Relaxed structures from a DFT study of Ru on Al's site at the antiphase boundary on (110) in RhAl (Pm-3m)

They can include metastable forms and reference structures, such as a clean host or a free molecule. Learned potentials proposed many of the starting structures, and made any amorphous part.

A guest at one site (Al65Rh66Ru, net moment 2.5 μB), relaxed in r2SCAN:
132
Lattice="0 8.4251 0 -8.9361 0 0 -1.4894 0.828 23.3657" pbc="T T T"
Rh -8.933 1.667 0.918
Rh -5.955 1.667 0.919
Rh -2.975 1.667 0.919
Al -7.444 3.773 0.922
Al -4.465 3.773 0.921
Al -1.486 3.773 0.922
Rh -8.933 5.881 0.919
Rh -5.954 5.88 0.919
Rh -2.975 5.88 0.919
Al -7.444 7.985 0.923
Al -4.465 7.986 0.922
Al -1.486 7.986 0.923
Al -7.444 1.667 3.032
Al -4.465 1.667 3.029
Al -1.486 1.668 3.032
Rh -8.933 3.776 3.018
Rh -5.954 3.775 3.017
Rh -2.976 3.775 3.017
Al -7.444 5.88 3.033
Al -4.465 5.881 3.032
Al -1.486 5.88 3.034
Rh -8.933 7.985 3.021
Rh -5.954 7.987 3.019
Rh -2.976 7.987 3.019
Rh -8.934 1.668 5.113
Rh -5.953 1.668 5.113
Rh -2.979 1.668 5.113
Al -7.443 3.773 5.139
Al -4.465 3.773 5.138
Al -1.487 3.773 5.139
Rh -8.933 5.879 5.123
Rh -5.954 5.88 5.115
Rh -2.976 5.881 5.115
Al -7.443 7.985 5.144
Al -4.465 7.985 5.145
Al -1.487 7.986 5.144
Rh -8.933 3.757 7.196
Rh -5.952 3.766 7.196
Rh -2.978 3.766 7.196
Rh -8.933 7.991 7.205
Rh -5.956 7.978 7.204
Rh -2.974 7.979 7.204
Al -7.432 1.661 7.258
Al -4.465 1.656 7.277
Al -1.497 1.662 7.258
Al -7.444 5.872 7.272
Al -4.465 5.873 7.27
Al -1.485 5.872 7.271
Rh -5.964 1.587 9.307
Rh -2.963 1.586 9.309
Rh -8.931 1.665 9.275
Rh -8.933 5.801 9.302
Rh -5.947 5.802 9.302
Rh -2.981 5.802 9.301
Al -7.423 3.736 9.37
Al -4.466 3.703 9.382
Al -1.508 3.736 9.37
Al -7.442 7.92 9.388
Al -4.467 7.929 9.393
Al -1.489 7.918 9.387
Ru -8.939 8.816 11.467
Al -5.974 0.453 11.609
Al -2.956 0.452 11.611
Al -8.933 4.663 11.612
Al -5.931 4.66 11.609
Al -2.998 4.66 11.609
Rh -7.449 2.591 11.678
Rh -4.466 2.575 11.691
Rh -1.482 2.591 11.679
Rh -7.424 6.736 11.722
Rh -1.507 6.734 11.726
Rh -4.466 6.797 11.697
Al -8.933 2.486 13.717
Al -5.955 2.505 13.725
Al -2.976 2.505 13.725
Al -8.933 6.72 13.743
Al -5.947 6.714 13.739
Al -2.985 6.714 13.74
Rh -7.44 4.605 13.795
Rh -4.465 4.604 13.804
Rh -1.49 4.604 13.797
Rh -7.442 8.821 13.789
Rh -4.465 8.827 13.795
Rh -1.49 8.822 13.794
Rh -7.442 2.494 15.879
Rh -4.465 2.493 15.884
Rh -1.487 2.494 15.88
Al -8.933 4.597 15.851
Al -5.958 4.599 15.858
Al -2.972 4.599 15.859
Rh -7.443 6.701 15.887
Rh -4.465 6.703 15.885
Rh -1.486 6.701 15.888
Al -8.933 8.814 15.85
Al -5.958 8.812 15.851
Al -2.973 8.812 15.853
Al -8.933 2.491 17.962
Al -5.955 2.491 17.963
Al -2.974 2.491 17.964
Rh -7.444 4.596 17.981
Rh -4.465 4.597 17.979
Rh -1.486 4.596 17.982
Al -8.933 6.703 17.966
Al -5.955 6.704 17.967
Al -2.975 6.704 17.967
Rh -7.444 8.81 17.977
Rh -4.465 8.81 17.976
Rh -1.486 8.81 17.978
Rh -7.444 2.491 20.078
Rh -4.465 2.491 20.077
Rh -1.486 2.491 20.079
Al -8.933 4.598 20.074
Al -5.954 4.598 20.075
Al -2.976 4.598 20.075
Rh -7.444 6.705 20.079
Rh -4.465 6.705 20.079
Rh -1.486 6.705 20.079
Al -8.933 8.811 20.074
Al -5.954 8.811 20.073
Al -2.976 8.811 20.073
Al -8.933 2.493 22.181
Al -5.954 2.493 22.181
Al -2.976 2.493 22.181
Rh -7.444 4.6 22.182
Rh -4.465 4.599 22.181
Rh -1.486 4.6 22.181
Al -8.933 6.706 22.182
Al -5.954 6.706 22.182
Al -2.976 6.706 22.182
Rh -7.444 8.812 22.181
Rh -4.465 8.812 22.181
Rh -1.486 8.812 22.181

A guest at one site (Al65Rh66Ru, net moment 3.1 μB), relaxed in r2SCAN:
132
Lattice="0 8.4251 0 -8.9361 0 0 -1.4894 0.828 23.3657" pbc="T T T"
Rh -8.933 1.667 0.92
Rh -5.954 1.666 0.919
Rh -2.975 1.666 0.92
Al -7.443 3.773 0.923
Al -4.465 3.772 0.923
Al -1.487 3.772 0.923
Rh -8.933 5.879 0.92
Rh -5.955 5.879 0.92
Rh -2.976 5.879 0.92
Al -7.443 7.985 0.924
Al -4.465 7.985 0.923
Al -1.487 7.985 0.923
Al -7.444 1.665 3.031
Al -4.466 1.665 3.031
Al -1.487 1.665 3.031
Rh -8.934 3.772 3.017
Rh -5.955 3.772 3.016
Rh -2.976 3.772 3.017
Al -7.444 5.878 3.032
Al -4.466 5.878 3.031
Al -1.486 5.878 3.032
Rh -8.933 7.985 3.016
Rh -5.955 7.985 3.017
Rh -2.976 7.985 3.017
Rh -8.934 1.663 5.112
Rh -5.955 1.664 5.111
Rh -2.977 1.663 5.111
Al -7.445 3.768 5.14
Al -4.466 3.769 5.136
Al -1.486 3.768 5.139
Rh -8.934 5.877 5.114
Rh -5.956 5.877 5.111
Rh -2.976 5.876 5.111
Al -7.445 7.98 5.141
Al -4.466 7.981 5.139
Al -1.486 7.98 5.141
Rh -8.934 3.757 7.196
Rh -5.954 3.759 7.191
Rh -2.978 3.758 7.191
Rh -8.934 7.97 7.201
Rh -5.954 7.972 7.194
Rh -2.978 7.971 7.194
Al -7.445 1.65 7.267
Al -1.485 1.65 7.266
Al -4.466 1.653 7.264
Al -7.444 5.864 7.269
Al -4.465 5.864 7.261
Al -1.485 5.864 7.268
Rh -8.934 1.579 9.301
Rh -5.959 1.58 9.297
Rh -2.97 1.58 9.296
Rh -8.932 5.782 9.305
Rh -5.95 5.793 9.294
Rh -2.978 5.792 9.294
Al -7.435 3.705 9.368
Al -4.468 3.695 9.377
Al -1.495 3.705 9.369
Al -7.445 7.911 9.383
Al -4.466 7.916 9.374
Al -1.487 7.911 9.384
Al -8.933 0.454 11.608
Al -5.947 0.454 11.594
Al -2.983 0.455 11.595
Al -8.933 4.676 11.607
Al -5.943 4.682 11.594
Al -2.986 4.68 11.595
Rh -7.41 2.583 11.65
Rh -4.469 2.586 11.695
Rh -1.518 2.583 11.652
Rh -7.439 6.796 11.684
Rh -4.466 6.799 11.683
Rh -1.494 6.795 11.685
Ru -8.932 2.511 13.708
Al -5.953 2.507 13.732
Al -2.978 2.507 13.73
Al -8.934 6.72 13.723
Al -5.945 6.722 13.726
Al -2.986 6.722 13.725
Rh -7.415 4.634 13.785
Rh -4.465 4.621 13.797
Rh -1.514 4.634 13.785
Rh -7.421 8.804 13.789
Rh -4.465 8.823 13.797
Rh -1.509 8.804 13.791
Al -8.933 4.593 15.846
Al -8.933 8.825 15.849
Rh -7.419 2.495 15.906
Rh -4.463 2.497 15.891
Rh -1.509 2.496 15.908
Al -5.953 4.606 15.862
Al -2.976 4.606 15.862
Rh -7.442 6.708 15.887
Rh -4.464 6.708 15.89
Rh -1.486 6.708 15.888
Al -5.952 8.813 15.861
Al -2.977 8.813 15.861
Al -8.933 2.494 17.968
Al -5.951 2.494 17.977
Al -2.978 2.494 17.977
Rh -7.443 4.604 17.988
Rh -4.465 4.603 17.985
Rh -1.486 4.604 17.989
Al -8.932 6.706 17.966
Al -5.959 6.707 17.97
Al -2.97 6.707 17.971
Rh -7.443 8.808 17.988
Rh -4.464 8.809 17.984
Rh -1.486 8.808 17.989
Rh -7.444 2.493 20.084
Rh -4.464 2.493 20.081
Rh -1.485 2.493 20.085
Al -8.932 4.601 20.078
Al -5.956 4.601 20.078
Al -2.974 4.601 20.078
Rh -7.444 6.706 20.086
Rh -4.465 6.706 20.081
Rh -1.486 6.706 20.086
Al -8.933 8.812 20.078
Al -5.955 8.812 20.078
Al -2.974 8.812 20.079
Al -8.932 2.494 22.185
Al -5.955 2.494 22.183
Al -2.975 2.494 22.184
Rh -7.444 4.6 22.184
Rh -4.465 4.6 22.184
Rh -1.486 4.6 22.185
Al -8.933 6.707 22.184
Al -5.954 6.706 22.184
Al -2.976 6.706 22.183
Rh -7.444 8.813 22.185
Rh -4.465 8.813 22.184
Rh -1.486 8.813 22.185

A guest at one site (Al65Rh66Ru, net moment 3.3 μB), relaxed in r2SCAN:
132
Lattice="0 8.4251 0 -8.9361 0 0 -1.4894 0.828 23.3657" pbc="T T T"
Rh -8.933 1.666 0.924
Rh -5.955 1.666 0.923
Rh -2.976 1.666 0.922
Al -7.444 3.772 0.927
Al -4.465 3.772 0.926
Al -1.487 3.772 0.926
Rh -8.933 5.879 0.924
Rh -5.955 5.879 0.924
Rh -2.976 5.879 0.922
Al -7.443 7.985 0.927
Al -4.465 7.985 0.926
Al -1.486 7.985 0.926
Al -7.444 1.665 3.034
Al -4.466 1.665 3.033
Al -1.487 1.665 3.033
Rh -8.934 3.772 3.019
Rh -5.955 3.772 3.019
Rh -2.976 3.772 3.019
Al -7.444 5.877 3.034
Al -4.466 5.877 3.034
Al -1.487 5.877 3.033
Rh -8.934 7.985 3.019
Rh -5.955 7.985 3.019
Rh -2.976 7.984 3.019
Rh -8.934 1.663 5.112
Rh -5.956 1.662 5.113
Rh -2.977 1.662 5.113
Al -7.445 3.767 5.142
Al -4.466 3.767 5.141
Al -1.487 3.767 5.142
Rh -8.935 5.876 5.112
Rh -5.956 5.875 5.114
Rh -2.977 5.875 5.114
Al -7.444 7.98 5.141
Al -4.466 7.979 5.141
Al -1.487 7.979 5.141
Rh -8.934 3.757 7.196
Rh -5.956 3.756 7.195
Rh -2.977 3.756 7.196
Rh -8.934 7.97 7.194
Rh -5.955 7.969 7.196
Rh -2.977 7.969 7.196
Al -4.466 1.649 7.264
Al -7.444 1.65 7.267
Al -1.487 1.65 7.266
Al -7.445 5.862 7.267
Al -4.466 5.862 7.265
Al -1.486 5.862 7.267
Rh -8.933 1.575 9.297
Rh -5.951 1.576 9.295
Rh -2.977 1.576 9.295
Rh -8.933 5.79 9.3
Rh -5.953 5.786 9.296
Rh -2.976 5.786 9.295
Al -7.447 3.698 9.382
Al -4.467 3.698 9.378
Al -1.485 3.698 9.383
Al -7.443 7.911 9.378
Al -4.467 7.908 9.381
Al -1.488 7.911 9.379
Al -8.933 0.459 11.591
Al -5.951 0.462 11.593
Al -2.979 0.463 11.593
Al -8.933 4.675 11.602
Al -5.959 4.674 11.597
Al -2.97 4.674 11.598
Rh -7.447 2.587 11.678
Rh -4.466 2.586 11.68
Rh -1.485 2.587 11.679
Rh -7.442 6.796 11.676
Rh -4.466 6.794 11.684
Rh -1.489 6.795 11.676
Al -8.933 2.511 13.72
Al -5.951 2.515 13.712
Al -2.98 2.515 13.712
Al -8.933 6.726 13.718
Al -5.951 6.719 13.715
Al -2.98 6.719 13.715
Rh -7.441 4.617 13.78
Rh -4.465 4.616 13.783
Rh -1.489 4.617 13.78
Rh -7.417 8.83 13.754
Rh -4.466 8.828 13.789
Rh -1.512 8.829 13.756
Rh -7.414 2.528 15.875
Rh -4.464 2.501 15.881
Rh -1.514 2.528 15.877
Al -8.933 4.604 15.85
Al -5.944 4.605 15.851
Al -2.984 4.605 15.851
Rh -7.418 6.679 15.876
Rh -4.464 6.706 15.881
Rh -1.511 6.679 15.878
Ru -8.932 8.819 15.861
Al -5.959 8.817 15.854
Al -2.97 8.817 15.853
Al -8.932 2.488 17.959
Al -5.952 2.497 17.971
Al -2.977 2.498 17.971
Rh -7.442 4.6 17.99
Rh -4.464 4.6 17.988
Rh -1.486 4.6 17.991
Al -8.932 6.712 17.961
Al -5.951 6.704 17.971
Al -2.977 6.704 17.971
Rh -7.417 8.811 18.019
Rh -4.463 8.813 17.984
Rh -1.511 8.812 18.02
Rh -7.443 2.498 20.091
Rh -4.464 2.498 20.085
Rh -1.486 2.498 20.092
Al -8.932 4.6 20.079
Al -5.959 4.6 20.082
Al -2.97 4.6 20.082
Rh -7.442 6.702 20.091
Rh -4.464 6.702 20.085
Rh -1.487 6.702 20.092
Al -8.932 8.813 20.087
Al -5.949 8.813 20.089
Al -2.98 8.813 20.089
Al -8.933 2.495 22.186
Al -5.955 2.495 22.186
Al -2.974 2.495 22.187
Rh -7.444 4.6 22.191
Rh -4.465 4.6 22.186
Rh -1.486 4.6 22.192
Al -8.932 6.706 22.187
Al -5.955 6.706 22.187
Al -2.974 6.706 22.187
Rh -7.443 8.813 22.19
Rh -4.464 8.813 22.186
Rh -1.485 8.813 22.191

A guest at one site (Al65Rh66Ru, net moment 3.2 μB), relaxed in r2SCAN:
132
Lattice="0 8.4251 0 -8.9361 0 0 -1.4894 0.828 23.3657" pbc="T T T"
Rh -8.934 1.67 0.934
Rh -5.954 1.67 0.933
Rh -2.975 1.67 0.927
Al -7.443 3.772 0.929
Al -4.47 3.772 0.931
Al -1.481 3.772 0.932
Rh -8.934 5.874 0.934
Rh -5.954 5.874 0.933
Rh -2.976 5.875 0.927
Al -7.443 7.984 0.937
Al -4.461 7.985 0.936
Al -1.49 7.984 0.936
Al -7.444 1.665 3.039
Al -4.467 1.665 3.039
Al -1.486 1.665 3.039
Rh -8.933 3.772 3.029
Rh -5.955 3.772 3.029
Rh -2.976 3.772 3.024
Al -7.444 5.877 3.039
Al -4.467 5.877 3.039
Al -1.485 5.876 3.039
Rh -8.933 7.984 3.029
Rh -5.954 7.984 3.028
Rh -2.976 7.984 3.023
Rh -8.934 1.662 5.12
Rh -5.956 1.662 5.12
Rh -2.977 1.662 5.118
Al -7.444 3.767 5.147
Al -4.466 3.767 5.147
Al -1.488 3.767 5.147
Rh -8.934 5.875 5.12
Rh -5.955 5.875 5.12
Rh -2.976 5.876 5.118
Al -7.444 7.98 5.149
Al -4.465 7.98 5.148
Al -1.487 7.98 5.147
Rh -8.934 3.757 7.201
Rh -5.956 3.757 7.202
Rh -2.977 3.757 7.202
Rh -8.933 7.969 7.202
Rh -5.954 7.969 7.202
Rh -2.976 7.969 7.202
Al -7.443 1.65 7.272
Al -4.465 1.65 7.272
Al -1.487 1.65 7.271
Al -7.443 5.862 7.273
Al -4.465 5.862 7.273
Al -1.487 5.862 7.271
Rh -8.934 1.576 9.3
Rh -5.953 1.576 9.302
Rh -2.974 1.576 9.302
Rh -8.933 5.788 9.3
Rh -5.953 5.788 9.303
Rh -2.974 5.788 9.303
Al -7.445 3.698 9.385
Al -4.466 3.698 9.386
Al -1.487 3.698 9.386
Al -7.444 7.91 9.385
Al -4.466 7.911 9.385
Al -1.486 7.91 9.386
Al -8.934 0.462 11.6
Al -5.954 0.462 11.602
Al -2.976 0.461 11.603
Al -8.933 4.675 11.603
Al -5.953 4.674 11.604
Al -2.976 4.674 11.605
Rh -7.445 2.585 11.685
Rh -4.467 2.583 11.687
Rh -1.487 2.585 11.685
Rh -7.445 6.797 11.686
Rh -4.467 6.797 11.686
Rh -1.486 6.797 11.685
Al -8.934 2.511 13.717
Al -5.956 2.512 13.717
Al -2.975 2.511 13.717
Al -8.934 6.722 13.718
Al -5.956 6.722 13.717
Al -2.974 6.722 13.716
Rh -7.443 4.616 13.783
Rh -4.464 4.616 13.789
Rh -1.485 4.616 13.784
Rh -7.444 8.829 13.783
Rh -4.466 8.828 13.788
Rh -1.487 8.829 13.784
Al -8.933 4.606 15.845
Al -5.959 4.605 15.842
Al -2.97 4.605 15.842
Al -8.934 8.818 15.837
Al -5.95 8.819 15.838
Al -2.98 8.818 15.838
Rh -7.443 2.502 15.864
Rh -4.465 2.501 15.871
Rh -1.486 2.502 15.865
Rh -7.442 6.707 15.864
Rh -4.464 6.706 15.871
Rh -1.486 6.707 15.865
Rh -7.417 8.813 17.932
Rh -1.513 8.813 17.934
Al -8.933 2.49 17.963
Al -5.952 2.498 17.953
Al -2.978 2.498 17.953
Rh -7.442 4.601 17.96
Rh -4.465 4.601 17.965
Rh -1.488 4.601 17.961
Al -8.933 6.713 17.963
Al -5.951 6.705 17.953
Al -2.978 6.705 17.954
Rh -4.466 8.813 17.973
Rh -7.414 2.531 20.075
Rh -4.465 2.498 20.076
Rh -1.516 2.531 20.076
Al -8.933 4.6 20.072
Al -5.947 4.6 20.073
Al -2.983 4.6 20.072
Rh -7.415 6.669 20.075
Rh -4.465 6.702 20.077
Rh -1.515 6.669 20.077
Ru -8.933 8.813 20.074
Al -5.963 8.813 20.073
Al -2.966 8.813 20.073
Al -8.933 2.486 22.177
Al -5.952 2.496 22.188
Al -2.977 2.496 22.189
Rh -7.442 4.6 22.197
Rh -4.464 4.6 22.192
Rh -1.487 4.6 22.198
Al -8.933 6.713 22.178
Al -5.951 6.703 22.189
Al -2.977 6.703 22.189
Rh -7.417 8.811 22.224
Rh -4.463 8.813 22.186
Rh -1.512 8.812 22.227

A guest at one site (Al65Rh66Ru, net moment 3.2 μB), relaxed in r2SCAN:
132
Lattice="0 8.4251 0 -8.9361 0 0 -1.4894 0.828 23.3657" pbc="T T T"
Rh -2.974 1.666 0.923
Al -7.444 3.765 0.92
Al -4.463 3.774 0.93
Al -1.488 3.774 0.93
Rh -8.934 5.878 0.936
Rh -5.953 5.878 0.935
Rh -2.975 5.878 0.93
Al -7.444 7.991 0.92
Al -4.462 7.982 0.93
Al -1.488 7.982 0.931
Rh -8.959 1.666 0.965
Rh -5.928 1.666 0.962
Al -7.444 1.664 3.048
Al -4.461 1.664 3.046
Al -1.491 1.664 3.046
Rh -8.934 3.776 3.034
Rh -5.954 3.775 3.033
Rh -2.976 3.776 3.026
Al -7.444 5.877 3.039
Al -4.47 5.877 3.042
Al -1.482 5.877 3.042
Rh -8.934 7.98 3.034
Rh -5.954 7.98 3.033
Rh -2.976 7.98 3.026
Rh -8.934 1.662 5.126
Rh -5.955 1.662 5.125
Rh -2.976 1.663 5.12
Al -7.444 3.768 5.149
Al -4.467 3.768 5.15
Al -1.486 3.768 5.15
Rh -8.934 5.875 5.126
Rh -5.956 5.875 5.126
Rh -2.977 5.875 5.121
Al -7.444 7.979 5.149
Al -4.467 7.979 5.15
Al -1.486 7.979 5.15
Rh -8.933 3.756 7.206
Rh -5.955 3.756 7.206
Rh -2.976 3.756 7.204
Rh -8.934 7.969 7.206
Rh -5.955 7.97 7.206
Rh -2.976 7.97 7.204
Al -7.443 1.65 7.277
Al -4.465 1.65 7.276
Al -1.487 1.65 7.276
Al -7.443 5.862 7.275
Al -4.465 5.862 7.276
Al -1.487 5.862 7.274
Rh -8.933 1.575 9.305
Rh -5.953 1.576 9.306
Rh -2.974 1.575 9.306
Rh -8.933 5.788 9.304
Rh -5.954 5.789 9.306
Rh -2.974 5.789 9.305
Al -7.444 3.698 9.389
Al -4.466 3.699 9.388
Al -1.487 3.698 9.389
Al -7.444 7.91 9.389
Al -4.466 7.911 9.388
Al -1.487 7.911 9.389
Al -8.933 0.462 11.606
Al -5.954 0.462 11.606
Al -2.975 0.461 11.607
Al -8.933 4.674 11.605
Al -5.954 4.674 11.606
Al -2.975 4.674 11.606
Rh -7.444 2.584 11.689
Rh -4.466 2.585 11.688
Rh -1.488 2.584 11.689
Rh -7.444 6.797 11.691
Rh -4.467 6.796 11.689
Rh -1.487 6.796 11.689
Al -8.934 2.51 13.718
Al -5.954 2.51 13.719
Al -2.976 2.51 13.719
Al -8.934 6.723 13.719
Al -5.954 6.723 13.72
Al -2.976 6.723 13.719
Rh -7.443 4.615 13.788
Rh -4.464 4.615 13.79
Rh -1.486 4.615 13.789
Rh -7.443 8.829 13.789
Rh -4.465 8.829 13.79
Rh -1.486 8.829 13.789
Al -8.933 4.606 15.845
Al -5.955 4.606 15.845
Al -2.974 4.606 15.845
Al -8.933 8.817 15.845
Al -5.955 8.817 15.845
Al -2.974 8.817 15.845
Rh -7.443 2.498 15.869
Rh -4.465 2.497 15.874
Rh -1.486 2.497 15.869
Rh -7.443 6.71 15.868
Rh -4.464 6.71 15.874
Rh -1.485 6.71 15.869
Al -8.933 2.495 17.947
Al -5.95 2.495 17.948
Al -2.98 2.495 17.948
Rh -7.443 4.605 17.961
Rh -4.465 4.605 17.968
Rh -1.487 4.605 17.962
Al -8.933 6.708 17.955
Al -5.959 6.708 17.952
Al -2.97 6.708 17.953
Rh -7.443 8.809 17.961
Rh -4.465 8.809 17.968
Rh -1.487 8.809 17.962
Rh -7.418 2.494 20.03
Rh -1.513 2.494 20.032
Rh -4.466 2.494 20.072
Al -8.933 4.594 20.074
Al -5.952 4.603 20.064
Al -2.978 4.603 20.064
Rh -7.443 6.707 20.058
Rh -4.466 6.706 20.064
Rh -1.488 6.707 20.059
Al -8.933 8.82 20.075
Al -5.952 8.811 20.064
Al -2.978 8.811 20.064
Ru -8.933 2.494 22.18
Al -5.965 2.494 22.18
Al -2.965 2.494 22.18
Rh -7.415 4.639 22.179
Rh -4.465 4.604 22.18
Rh -1.515 4.639 22.18
Al -8.933 6.706 22.18
Al -5.946 6.706 22.18
Al -2.984 6.707 22.18
Rh -7.415 8.774 22.18
Rh -4.465 8.809 22.18
Rh -1.515 8.774 22.181
